Relaxed surfaces of Co3Sn7 (Im-3m)

Miller indices refer to the conventional cell with roughly a = 9.3 Å. A slab's termination, or an adsorbate's site, needn't be the most stable one. Unless it was free, the lattice is the bulk crystal's, which may come from another functional.

A (111) slab (24 Co and 56 Sn atoms), relaxed in r2SCAN with the first 40 atoms held:
80
Lattice="12.9641 0 0 6.482 11.2272 0 0 0 24.7398" pbc="T T F"
Sn 0 0 5.862
Sn 12.964 5.233 6.606
Sn 11.014 8.611 6.606
Sn 14.914 8.611 6.606
Co 2.305 1.331 6.984
Co 10.659 1.331 6.984
Co 6.482 8.566 6.984
Sn 4.836 0.722 7.161
Sn 8.128 0.722 7.161
Sn 3.044 3.827 7.161
Sn 9.92 3.827 7.161
Sn 4.689 6.678 7.161
Sn 8.275 6.678 7.161
Sn 12.964 2.43 7.57
Sn 8.586 10.012 7.57
Sn 17.342 10.012 7.57
Co 10.768 6.217 7.776
Co 15.16 6.217 7.776
Co 12.964 10.02 7.776
Sn 6.482 3.742 7.907
Sn 12.964 7.485 8.477
Co 6.482 1.114 9.28
Co 4.206 5.056 9.28
Co 8.758 5.056 9.28
Sn 2.133 1.232 9.473
Sn 10.831 1.232 9.473
Sn 6.482 8.764 9.473
Sn 11.35 4.666 9.79
Sn 14.579 4.666 9.79
Sn 9.716 7.496 9.79
Sn 16.212 7.496 9.79
Sn 11.33 10.292 9.79
Sn 14.598 10.292 9.79
Sn 4.535 2.618 10.119
Sn 8.429 2.618 10.119
Sn 6.482 5.991 10.119
Co 12.964 2.605 10.351
Co 8.738 9.925 10.351
Co 17.19 9.925 10.351
Sn 0 0 11.02
Sn 12.988 7.499 11.231
Co 12.945 4.875 11.772
Co 10.695 8.774 11.772
Co 15.218 8.786 11.851
Sn 6.496 1.382 12.076
Sn 4.445 4.935 12.076
Sn 8.551 4.937 12.067
Sn 9.706 0.027 12.42
Sn 4.877 8.392 12.42
Sn 14.568 2.845 12.465
Sn 11.361 2.909 12.479
Sn 8.2 8.384 12.479
Sn 9.748 11.194 12.465
Co 4.227 2.44 12.97
Co 8.744 2.437 12.953
Sn 14.88 6.073 12.991
Sn 10.978 6.338 13.013
Co 6.482 6.354 12.953
Sn 12.698 9.85 12.992
Sn 19.435 11.221 13.775
Sn 6.5 3.753 14.12
Sn 15.194 8.772 14.417
Co 2.221 1.282 14.483
Co 10.799 1.316 14.457
Co 6.54 8.694 14.457
Sn 4.752 0.816 15.104
Sn 8.339 0.79 15.119
Sn 9.863 3.647 15.103
Sn 3.083 3.708 15.104
Sn 8.09 6.718 15.103
Sn 4.854 6.827 15.119
Sn 12.99 2.412 15.436
Co 10.505 6.065 15.421
Co 15.329 6.242 15.438
Sn 8.584 10.044 15.436
Co 13.07 10.154 15.439
Sn 12.921 5.509 15.72
Sn 11.232 8.435 15.721
Sn 17.552 10.134 15.73
Sn 14.119 8.15 16.963

A (111) slab with H added as an adsorbate (24 Co, 1 H and 56 Sn atoms), relaxed in r2SCAN with the first 40 atoms held:
81
Lattice="12.9641 0 0 6.482 11.2272 0 0 0 24.7398" pbc="T T F"
Sn 0 0 5.862
Sn 12.964 5.233 6.606
Sn 11.014 8.611 6.606
Sn 14.914 8.611 6.606
Co 2.305 1.331 6.984
Co 10.659 1.331 6.984
Co 6.482 8.566 6.984
Sn 4.836 0.722 7.161
Sn 8.128 0.722 7.161
Sn 3.044 3.827 7.161
Sn 9.92 3.827 7.161
Sn 4.689 6.678 7.161
Sn 8.275 6.678 7.161
Sn 12.964 2.43 7.57
Sn 8.586 10.012 7.57
Sn 17.342 10.012 7.57
Co 10.768 6.217 7.776
Co 15.16 6.217 7.776
Co 12.964 10.02 7.776
Sn 6.482 3.742 7.907
Sn 12.964 7.485 8.477
Co 6.482 1.114 9.28
Co 4.206 5.056 9.28
Co 8.758 5.056 9.28
Sn 2.133 1.232 9.473
Sn 10.831 1.232 9.473
Sn 6.482 8.764 9.473
Sn 11.35 4.666 9.79
Sn 14.579 4.666 9.79
Sn 9.716 7.496 9.79
Sn 16.212 7.496 9.79
Sn 11.33 10.292 9.79
Sn 14.598 10.292 9.79
Sn 4.535 2.618 10.119
Sn 8.429 2.618 10.119
Sn 6.482 5.991 10.119
Co 12.964 2.605 10.351
Co 8.738 9.925 10.351
Co 17.19 9.925 10.351
Sn 0 0 11.02
Sn 12.979 7.494 11.232
Co 12.95 4.873 11.779
Co 10.696 8.778 11.779
Co 15.221 8.788 11.839
Sn 6.496 1.389 12.078
Sn 4.451 4.931 12.078
Sn 8.549 4.935 12.058
Sn 9.71 0.035 12.417
Sn 4.885 8.391 12.417
Sn 14.571 2.84 12.466
Sn 11.367 2.902 12.475
Sn 8.197 8.392 12.475
Sn 9.746 11.199 12.466
Co 4.228 2.441 12.973
Co 8.743 2.438 12.952
Sn 14.901 6.083 12.97
Sn 10.955 6.325 13.011
Co 6.483 6.353 12.952
Sn 12.719 9.863 12.97
Sn 19.414 11.209 13.775
Sn 6.5 3.753 14.126
Sn 15.217 8.785 14.392
Co 2.215 1.279 14.484
Co 10.79 1.318 14.467
Co 6.537 8.686 14.467
Sn 4.75 0.82 15.104
Sn 8.339 0.778 15.123
Sn 3.085 3.703 15.104
Sn 9.87 3.651 15.09
Sn 8.097 6.722 15.09
Sn 4.844 6.832 15.123
Sn 12.993 2.392 15.449
Co 15.312 6.244 15.438
Sn 8.568 10.056 15.449
Co 13.064 10.138 15.438
Co 10.493 6.058 15.517
Sn 12.91 5.476 15.628
Sn 11.197 8.442 15.627
Sn 17.551 10.133 15.768
Sn 14.115 8.149 16.907
H 10.508 6.069 17.012

A (100) slab (18 Co and 42 Sn atoms), relaxed in r2SCAN:
60
Lattice="9.167 0 0 0 9.167 0 0 0 28.0305" pbc="T T F"
Sn 0 4.583 7.076
Sn 1.587 1.602 7.833
Sn 7.58 1.602 7.833
Sn 1.587 7.565 7.833
Sn 7.58 7.565 7.833
Co 4.583 4.583 8.928
Sn 4.583 2.07 8.954
Sn 4.583 7.097 8.954
Sn 2.152 4.583 9.24
Sn 7.015 4.583 9.24
Co 3.182 0 9.514
Co 5.985 0 9.514
Co 0 3.171 9.512
Co 0 5.996 9.512
Sn 1.501 1.498 10.835
Sn 7.666 1.498 10.835
Sn 1.501 7.669 10.835
Sn 7.666 7.669 10.835
Co 4.583 4.583 11.105
Sn 4.583 0 11.707
Sn 0 4.583 11.718
Sn 3.09 3.076 12.546
Sn 6.077 3.076 12.546
Sn 3.09 6.091 12.546
Sn 6.077 6.091 12.546
Co 0 0 12.598
Sn 2.292 0 14.015
Sn 6.875 0 14.015
Co 4.583 1.372 14.015
Sn 0 2.293 14.015
Co 1.381 4.583 14.015
Co 7.786 4.583 14.015
Sn 0 6.874 14.015
Co 4.583 7.795 14.015
Co 0 0 15.432
Sn 3.09 3.076 15.484
Sn 6.077 3.076 15.484
Sn 3.09 6.091 15.484
Sn 6.077 6.091 15.484
Sn 4.583 0 16.324
Sn 0 4.583 16.312
Co 4.583 4.583 16.926
Sn 1.501 1.498 17.196
Sn 7.666 1.498 17.196
Sn 1.501 7.669 17.196
Sn 7.666 7.669 17.196
Co 3.182 0 18.517
Co 5.985 0 18.517
Co 0 3.171 18.519
Co 0 5.996 18.519
Sn 2.152 4.583 18.79
Sn 7.015 4.583 18.79
Sn 4.583 2.07 19.076
Co 4.583 4.583 19.102
Sn 4.583 7.097 19.076
Sn 1.587 1.602 20.197
Sn 7.58 1.602 20.197
Sn 1.587 7.565 20.197
Sn 7.58 7.565 20.197
Sn 0 4.583 20.954

A (100) slab (18 Co and 42 Sn atoms), relaxed in r2SCAN with the first 20 atoms held:
60
Lattice="9.167 0 0 0 9.167 0 0 0 27.2304" pbc="T T F"
Sn 4.583 0 11.723
Sn 0 4.583 11.723
Sn 1.492 1.492 12.524
Sn 7.675 1.492 12.524
Sn 1.492 7.675 12.524
Sn 7.675 7.675 12.524
Co 4.583 4.583 12.609
Co 3.177 0 14.015
Co 5.99 0 14.015
Sn 4.583 2.292 14.015
Co 0 3.177 14.015
Sn 2.292 4.583 14.015
Sn 6.875 4.583 14.015
Co 0 5.99 14.015
Sn 4.583 6.875 14.015
Co 4.583 4.583 15.422
Sn 1.492 1.492 15.507
Sn 7.675 1.492 15.507
Sn 1.492 7.675 15.507
Sn 7.675 7.675 15.507
Sn 4.583 0 7.022
Sn 0 4.583 7.022
Sn 2.99 2.99 7.782
Sn 6.177 2.99 7.782
Sn 2.99 6.177 7.782
Sn 6.177 6.177 7.782
Co 0 0 8.897
Sn 2.447 0 9.171
Sn 6.72 0 9.171
Sn 0 2.447 9.171
Sn 0 6.72 9.171
Co 4.583 1.41 9.494
Co 1.41 4.583 9.494
Co 7.757 4.583 9.494
Co 4.583 7.757 9.494
Sn 3.084 3.084 10.819
Sn 6.083 3.084 10.819
Sn 3.084 6.083 10.819
Sn 6.083 6.083 10.819
Co 0 0 11.068
Sn 4.583 0 16.306
Sn 0 4.583 16.306
Co 0 0 16.971
Sn 3.086 3.086 17.176
Sn 6.081 3.086 17.176
Sn 3.086 6.081 17.176
Sn 6.081 6.081 17.176
Co 4.583 1.404 18.502
Co 1.404 4.583 18.502
Co 7.763 4.583 18.502
Co 4.583 7.763 18.502
Sn 2.497 0 19.005
Sn 6.67 0 19.005
Sn 0 2.497 19.005
Sn 0 6.67 19.005
Co 0 0 19.136
Sn 2.997 2.997 20.142
Sn 6.17 2.997 20.142
Sn 2.997 6.17 20.142
Sn 6.17 6.17 20.142

A (310) slab (24 Co and 56 Sn atoms), relaxed in r2SCAN:
80
Lattice="9.167 0 0 -4.5835 14.4942 0 0 0 25.8754" pbc="T T F"
Sn 6.89 1.586 7.755
Sn 4.608 9.36 7.893
Sn -2.979 12.793 7.947
Sn 3.847 2.08 8.028
Sn 1.573 4.528 7.981
Sn 1.338 7.7 7.958
Co 4.04 4.553 8.078
Sn -1.895 7.626 8.077
Sn 3.135 13.108 8.077
Co -0.504 3.278 8.447
Sn 6.577 4.596 8.384
Sn 0.535 1.161 8.925
Sn -1.487 10.473 9.068
Sn 1.622 10.6 9.127
Co -0.332 5.769 9.177
Sn 0.335 13.599 9.234
Co 2.729 0.199 9.305
Sn 4.283 6.673 9.314
Co 3.119 8.75 10.147
Co 4.517 3.964 10.154
Co 5.875 8.703 10.201
Co 4.71 13.468 10.215
Sn 4.635 10.908 10.665
Sn 6.169 1.969 10.838
Sn -0.096 3.706 10.851
Sn 1.343 6.848 10.871
Sn 3.058 2.003 11.018
Sn -1.674 6.862 11.063
Co 0.084 11.644 11.106
Sn -2.146 13.033 11.293
Sn 2.379 13.061 11.403
Co 0.094 14.381 11.826
Sn -1.495 9.651 11.917
Sn 1.457 9.586 11.973
Sn 5.993 4.716 12.107
Sn 3.011 4.833 12.105
Sn 0.036 0.747 12.154
Sn 4.523 7.973 12.279
Co 4.639 12.632 12.803
Co 1.408 2.911 12.903
Co 7.759 2.887 12.973
Co -0.055 7.66 13.073
Sn 0.06 12.319 13.596
Sn -0.036 5.051 13.722
Sn 6.156 0.965 13.771
Sn 3.174 1.081 13.769
Sn 3.126 10.706 13.903
Co 4.489 5.91 14.05
Sn -3.089 10.641 13.958
Sn 2.205 7.231 14.472
Sn 6.729 7.259 14.582
Co 4.5 8.648 14.769
Sn -2.91 13.43 14.812
Sn 6.109 3.795 14.857
Sn 0.096 2.091 15.024
Sn 2.998 3.828 15.038
Sn 3.24 13.444 15.005
Sn -0.052 9.384 15.21
Co 4.65 1.834 15.722
Co -0.126 6.824 15.66
Co 1.465 11.542 15.728
Co -1.291 11.589 15.675
Co 6.438 5.598 16.571
Sn 4.248 6.693 16.641
Sn 0.3 13.619 16.561
Co 0.332 0.029 16.698
Sn 2.962 9.692 16.749
Sn -3.096 9.819 16.807
Sn -0.535 4.636 16.95
Co 0.504 2.519 17.429
Sn 2.59 1.201 17.491
Co 5.127 1.245 17.798
Sn 5.32 3.718 17.847
Sn 1.449 7.184 17.798
Sn -2.688 12.666 17.799
Sn 7.594 1.269 17.894
Sn -1.605 7.499 17.929
Sn 3.246 12.591 17.917
Sn -0.024 10.932 17.982
Sn 2.277 4.212 18.121
